Relaxed point defects in InSe (P-6m2)

Each is one defect in a periodic cell, named by the atoms that it adds and removes. Nearby atoms may have rearranged, and its site needn't be the most stable one. Unless it was free, the lattice is the bulk crystal's, which may come from another functional.

One Se vacancy (In36Se35), relaxed in r2SCAN+rVV10:
71
Lattice="-12.0569 0 0 6.0284 -10.4416 0 0 0 16.8363" pbc="T T T"
In -4.02 -6.963 1.4
In 0 -6.961 1.404
In 4.02 -6.963 1.4
In -6.028 -3.481 1.383
In -2.009 -3.479 1.4
In 2.009 -3.479 1.4
In -8.04 0 1.4
In -4.017 0 1.4
In 0 0 1.353
Se -4.036 -9.291 2.659
Se 0 -9.285 2.67
Se 4.036 -9.291 2.659
Se -6.028 -5.797 2.659
Se -2.013 -5.799 2.67
Se 2.013 -5.799 2.67
Se -8.034 -2.322 2.659
Se -4.023 -2.322 2.659
Se 0 -2.301 2.659
Se 0 -6.961 5.701
Se -6.028 -3.481 5.697
Se -7.975 -7.037 5.777
Se -4.082 -7.037 5.777
Se -10.081 -3.388 5.777
Se -1.975 -3.388 5.777
Se -8.135 -0.017 5.777
Se -3.922 -0.017 5.777
In -6.028 -8.467 6.975
In -2.003 -8.117 6.988
In 2.003 -8.117 6.988
In -8.033 -4.638 6.973
In -4.024 -4.638 6.973
In 0 -4.649 6.988
In -6.028 -1.166 6.973
In -10.347 -0.987 6.975
In -1.71 -0.987 6.975
In -6.028 -8.192 9.792
In -1.99 -8.11 9.772
In 1.99 -8.11 9.772
In 0 -4.664 9.772
In -8.034 -4.639 9.759
In -4.022 -4.639 9.759
In -6.028 -1.164 9.759
In -10.109 -1.125 9.792
In -1.948 -1.125 9.792
Se -8.032 -6.965 11.015
Se -4.025 -6.965 11.015
Se -10.048 -3.474 11.015
Se -6.028 -3.481 11.034
Se -2.009 -3.474 11.015
Se -8.044 -0.003 11.015
Se -4.013 -0.003 11.015
Se 0 -6.961 11.079
Se 0 0 11.184
Se -4.008 -9.275 14.168
Se 0 -9.282 14.179
Se 4.008 -9.275 14.168
Se -6.028 -5.805 14.175
Se -2.01 -5.8 14.179
Se 2.01 -5.8 14.179
Se -8.042 -2.318 14.175
Se -4.015 -2.318 14.175
Se 0 -2.333 14.168
In -4.018 -6.962 15.448
In 0 -6.961 15.448
In 4.018 -6.962 15.448
In -6.028 -3.481 15.434
In -2.009 -3.481 15.448
In 2.009 -3.481 15.448
In -8.038 0.001 15.448
In -4.019 0.001 15.448
In 0 0 15.407
